Relaxed surfaces of LiErS2 (R-3m)

Miller indices refer to the conventional cell with roughly a = 3.9 Å, c = 18.4 Å. A slab's termination, or an adsorbate's site, needn't be the most stable one. Unless it was free, the lattice is the bulk crystal's, which may come from another functional.

A (0001) slab (4 Er, 4 Li and 8 S atoms), relaxed in r2SCAN:
16
Lattice="3.863 0 0 0 6.691 0 0 0 27.591" pbc="T T F"
Li 0 0.06 8.25
S 1.932 5.634 9.14
S 0 2.189 9.241
Er 0 4.431 10.665
Er 1.932 1.14 10.776
S 1.932 3.392 12.226
S 0 6.644 12.26
Li 1.932 5.571 13.736
Li 0 2.235 13.855
S 1.932 1.162 15.331
S 0 4.414 15.365
Er 0 6.666 16.815
Er 1.932 3.375 16.926
S 1.932 5.617 18.35
S 0 2.172 18.451
Li 1.932 1.055 19.341

A (0001) slab with S2 beyond the crystal's formula (4 Er, 4 Li and 10 S atoms), relaxed in r2SCAN:
18
Lattice="3.863 0 0 0 6.691 0 0 0 30.6972" pbc="T T F"
S 0 4.809 8.728
Li 1.932 6.134 9.011
S 1.932 1.095 10.799
S 0 4.473 10.774
Er 0 0.054 12.286
Er 1.932 3.284 12.257
S 0 2.274 13.8
S 1.932 5.535 13.793
Li 0 4.505 15.289
Li 1.932 1.071 15.409
S 0 0.04 16.904
S 1.932 3.302 16.898
Er 0 2.292 18.44
Er 1.932 5.522 18.412
S 1.932 1.103 19.923
S 0 4.481 19.898
Li 0 6.133 21.686
S 1.932 0.767 21.97

A (0001) slab with Er2S6 beyond the crystal's formula (4 Er, 2 Li and 10 S atoms, net moment 1.9 μB), relaxed in r2SCAN:
16
Lattice="3.863 0 0 0 6.691 0 0 0 30.6972" pbc="T T F"
S 0 5.723 9.518
S 0 4.113 10.711
S 1.932 1.253 10.827
Er 0 6.659 12.058
Er 1.932 3.232 12.508
S 1.932 5.585 13.739
S 0 2.129 13.87
Li 0 4.66 15.342
Li 1.932 0.916 15.356
S 1.932 3.447 16.827
S 0 6.681 16.959
Er 0 2.344 18.19
Er 1.932 5.608 18.639
S 0 4.323 19.87
S 1.932 1.463 19.987
S 1.932 6.544 21.179

A (0001) slab with Li beyond the crystal's formula (2 Er, 3 Li and 4 S atoms, net moment 0.2 μB), relaxed in r2SCAN:
9
Lattice="3.863 0 0 -1.9315 3.3455 0 0 0 27.591" pbc="T T F"
Li 0 0 8.268
S 0 2.23 9.099
Er 1.932 1.115 10.789
S 0 0 12.271
Li 0 2.23 13.795
S 1.932 1.115 15.32
Er 0 0 16.802
S 0 2.23 18.492
Li 1.932 1.115 19.323
